Relaxed surfaces of W8C7 (P-6m2)

Miller indices refer to the conventional cell with roughly a = 5.8 Å, c = 5.7 Å. A slab's termination, or an adsorbate's site, needn't be the most stable one. Unless it was free, the lattice is the bulk crystal's, which may come from another functional.

A (10-10) slab (21 C and 24 W atoms), relaxed in r2SCAN with the first 15 atoms held:
45
Lattice="5.701 0 0 0 5.7904 0 0 0 28.1128" pbc="T T F"
C 0 0 12.394
C 2.851 0 12.406
C 2.851 2.895 12.385
W 1.447 1.448 13.22
W 4.254 1.448 13.22
W 1.447 4.343 13.22
W 4.254 4.343 13.22
C 0 1.439 14.887
C 2.851 1.429 14.882
C 0 4.351 14.887
C 2.851 4.361 14.882
W 1.447 0 15.728
W 4.254 0 15.728
W 1.41 2.895 15.728
W 4.291 2.895 15.728
C 2.851 0 7.539
C 0 2.895 7.511
C 2.851 2.895 7.649
W 1.454 1.469 8.202
W 4.247 1.469 8.202
W 1.454 4.322 8.202
W 4.247 4.322 8.202
C 0 1.46 9.865
C 2.851 1.462 9.884
C 0 4.33 9.865
C 2.851 4.328 9.884
W 1.412 0 10.713
W 4.289 0 10.713
W 1.445 2.895 10.711
W 4.256 2.895 10.711
C 2.851 0 17.404
C 0 2.895 17.402
C 2.851 2.895 17.404
W 1.45 1.452 18.235
W 4.251 1.452 18.235
W 1.45 4.339 18.235
W 4.251 4.339 18.235
C 0 1.433 19.858
C 2.851 1.47 19.931
C 2.851 4.32 19.931
C 0 4.357 19.858
W 1.418 0 20.664
W 4.283 0 20.664
W 1.41 2.895 20.673
W 4.291 2.895 20.673

A (11-20) slab (28 C and 32 W atoms), relaxed in r2SCAN:
60
Lattice="5.701 0 0 0 10.0293 0 0 0 26.3214" pbc="T T F"
W 1.413 0.914 7.5
W 4.288 0.914 7.5
C 0 2.432 7.56
C 2.851 2.361 7.581
C 2.851 0.001 8.843
W 1.461 3.35 8.835
W 4.24 3.35 8.835
C 0 0.002 8.926
C 2.851 4.946 8.92
W 1.421 8.445 8.867
W 4.28 8.445 8.867
W 1.448 5.837 10.235
W 4.253 5.837 10.235
C 0 7.504 10.205
C 2.851 7.514 10.246
W 1.445 0.844 10.298
W 4.256 0.844 10.298
C 0 2.514 10.28
C 2.851 2.504 10.285
W 1.413 3.345 11.735
W 4.288 3.345 11.735
C 0 5.027 11.707
C 2.851 5.038 11.709
W 1.444 8.34 11.69
W 4.257 8.34 11.69
C 2.851 10.017 11.733
W 1.445 5.852 13.145
W 4.256 5.852 13.145
C 0 7.513 13.135
C 2.851 7.512 13.126
W 1.445 0.838 13.176
W 4.256 0.838 13.176
C 0 2.498 13.187
C 2.851 2.497 13.195
C 0 0.012 14.614
C 2.851 0.023 14.612
W 1.444 3.325 14.631
W 4.257 3.325 14.631
C 2.851 5.002 14.589
W 1.413 8.359 14.587
W 4.288 8.359 14.587
W 1.445 5.858 16.023
W 4.256 5.858 16.023
C 0 7.529 16.042
C 2.851 7.519 16.036
W 1.448 0.822 16.087
W 4.253 0.822 16.087
C 0 2.489 16.117
C 2.851 2.499 16.076
C 0 5.017 17.395
C 2.851 9.961 17.402
W 1.421 3.43 17.455
W 4.28 3.43 17.455
C 2.851 5.016 17.479
W 1.461 8.364 17.486
W 4.24 8.364 17.486
C 2.851 7.375 18.741
W 1.413 5.928 18.821
W 4.288 5.928 18.821
C 0 7.446 18.762

A (30-31) slab (49 C and 56 W atoms), relaxed in r2SCAN with the first 45 atoms held:
105
Lattice="5.7904 0 0 2.8952 17.8231 0 0 0 27.1776" pbc="T T F"
C 1.466 2.033 11.37
C 4.325 2.033 11.37
C 2.895 10.939 11.389
W 2.895 0.448 11.787
W 5.79 0.413 11.777
W 4.343 9.318 11.775
W 7.238 9.318 11.775
C 1.456 4.767 12.178
C 4.335 4.767 12.178
C 2.895 13.671 12.202
C 5.79 13.677 12.182
W 2.895 3.142 12.577
W 5.79 3.177 12.587
W 4.343 12.095 12.589
W 7.238 12.095 12.589
C 1.466 7.504 12.974
C 4.325 7.504 12.974
C 2.895 16.41 12.993
W 2.895 5.918 13.391
W 5.79 5.883 13.381
W 4.343 14.789 13.379
W 7.238 14.789 13.379
C 2.895 1.324 13.786
C 5.79 1.319 13.806
C 4.335 10.237 13.782
C 7.246 10.237 13.782
W 2.895 8.612 14.181
W 5.79 8.648 14.191
W 4.343 17.565 14.193
W 7.238 17.565 14.193
C 5.79 4.057 14.597
C 4.325 12.974 14.578
C 7.256 12.974 14.578
W 1.448 2.436 14.983
W 4.343 2.436 14.983
W 2.895 11.389 14.995
W 5.79 11.354 14.985
C 2.895 6.795 15.39
C 5.79 6.789 15.41
C 4.335 15.708 15.386
C 7.246 15.708 15.386
W 1.448 5.213 15.797
W 4.343 5.213 15.797
W 2.895 14.083 15.785
W 5.79 14.118 15.795
C 5.791 14.874 7.612
C 2.895 14.976 7.605
W 4.326 13.499 7.917
W 7.255 13.499 7.917
C 5.791 17.75 8.3
W 4.387 16.172 8.58
W 7.194 16.172 8.581
C 4.374 11.602 9.047
C 7.207 11.602 9.047
C 5.791 2.681 9.133
C 2.895 2.655 9.236
W 1.472 1.155 9.376
W 4.318 1.155 9.376
W 5.791 10.013 9.427
W 2.895 10.088 9.43
C 4.347 14.347 9.814
C 7.234 14.347 9.814
C 2.895 5.447 9.92
W 1.472 3.838 10.159
W 4.318 3.838 10.159
W 2.895 12.734 10.221
W 5.79 12.755 10.246
C 5.791 8.21 10.515
C 2.895 8.294 10.634
C 4.354 17.117 10.571
C 7.227 17.117 10.571
W 1.474 6.635 10.964
W 4.317 6.635 10.964
W 2.895 15.519 10.992
W 5.79 15.492 10.974
C 1.429 0.588 16.236
C 4.361 0.588 16.236
C 5.791 9.519 16.177
W 1.45 7.905 16.574
W 4.34 7.905 16.574
W 2.895 16.833 16.565
W 5.791 16.793 16.626
C 1.465 3.371 16.952
C 4.326 3.371 16.952
C 2.895 12.273 16.952
C 5.791 12.309 16.98
W 2.895 1.785 17.327
W 5.79 1.787 17.334
W 4.354 10.686 17.365
W 7.227 10.686 17.365
C 1.427 6.099 17.836
C 4.363 6.1 17.836
C 5.79 14.871 17.827
W 2.896 4.499 18.128
W 5.79 4.498 18.125
W 4.333 13.386 18.154
W 7.247 13.387 18.154
C 1.466 8.873 18.539
C 4.325 8.873 18.539
W 2.895 7.311 18.917
W 5.791 7.305 18.919
C 4.397 11.571 19.293
C 7.184 11.572 19.293
W 2.895 10.148 19.637
W 5.791 10.055 19.659

A (21-30) slab (42 C and 48 W atoms), relaxed in r2SCAN with the first 37 atoms held:
90
Lattice="5.701 0 0 0 15.3201 0 0 0 27.3671" pbc="T T F"
W 1.41 4.377 11.468
W 4.291 4.377 11.468
W 1.447 12.037 11.467
W 4.254 12.037 11.467
C 2.851 1.094 12.099
C 0 8.748 12.092
C 2.851 8.741 12.084
W 1.447 7.113 12.416
W 4.254 7.113 12.416
W 1.447 14.773 12.415
W 4.254 14.773 12.415
C 0 11.499 13.045
C 2.851 11.511 13.043
C 0 3.827 13.056
C 2.851 3.823 13.067
W 1.447 2.188 13.363
W 4.254 2.188 13.363
W 1.41 9.849 13.363
W 4.291 9.849 13.363
C 2.851 6.566 13.995
C 0 14.22 13.988
C 2.851 14.212 13.979
W 1.447 4.925 14.311
W 4.254 4.925 14.311
W 1.447 12.584 14.311
W 4.254 12.584 14.311
C 0 1.651 14.941
C 2.851 1.662 14.939
C 0 9.298 14.951
C 2.851 9.295 14.962
W 1.41 0 15.258
W 4.291 0 15.258
W 1.447 7.66 15.258
W 4.254 7.66 15.258
C 0 4.371 15.883
C 2.851 4.363 15.874
C 2.851 12.037 15.89
C 0 2.694 7.548
C 2.851 2.643 7.589
W 1.42 1.199 7.777
W 4.281 1.199 7.777
C 2.851 5.433 8.456
W 1.46 3.847 8.63
W 4.241 3.847 8.63
C 2.851 0.552 9.263
C 0 0.564 9.352
C 0 8.179 9.387
C 2.851 8.129 9.509
W 1.451 6.611 9.575
W 4.25 6.611 9.575
W 1.42 14.321 9.615
W 4.281 14.321 9.615
C 0 3.295 10.196
C 2.851 3.286 10.209
C 2.851 10.907 10.348
W 1.444 1.658 10.533
W 4.257 1.658 10.533
W 1.45 9.296 10.51
W 4.251 9.296 10.51
C 0 6.044 11.144
C 0 13.672 11.121
C 2.851 6.033 11.161
C 2.851 13.683 11.151
W 1.447 2.735 16.228
W 4.254 2.735 16.228
W 1.453 10.379 16.21
W 4.248 10.379 16.21
C 0 7.108 16.765
C 2.851 7.131 16.848
C 0 14.776 16.843
C 2.851 14.763 16.839
W 1.419 5.52 17.072
W 4.282 5.52 17.072
W 1.443 13.127 17.143
W 4.258 13.127 17.143
C 2.851 2.105 17.695
C 0 9.863 17.741
C 2.851 9.804 17.822
W 1.403 8.203 18.038
W 4.298 8.203 18.038
W 1.462 0.555 18.094
W 4.239 0.555 18.094
C 0 12.557 18.654
C 2.851 12.552 18.762
W 1.408 10.977 18.964
W 4.293 10.977 18.964
C 2.851 15.131 19.512
C 0 15.206 19.524
W 1.411 13.724 19.864
W 4.29 13.724 19.864
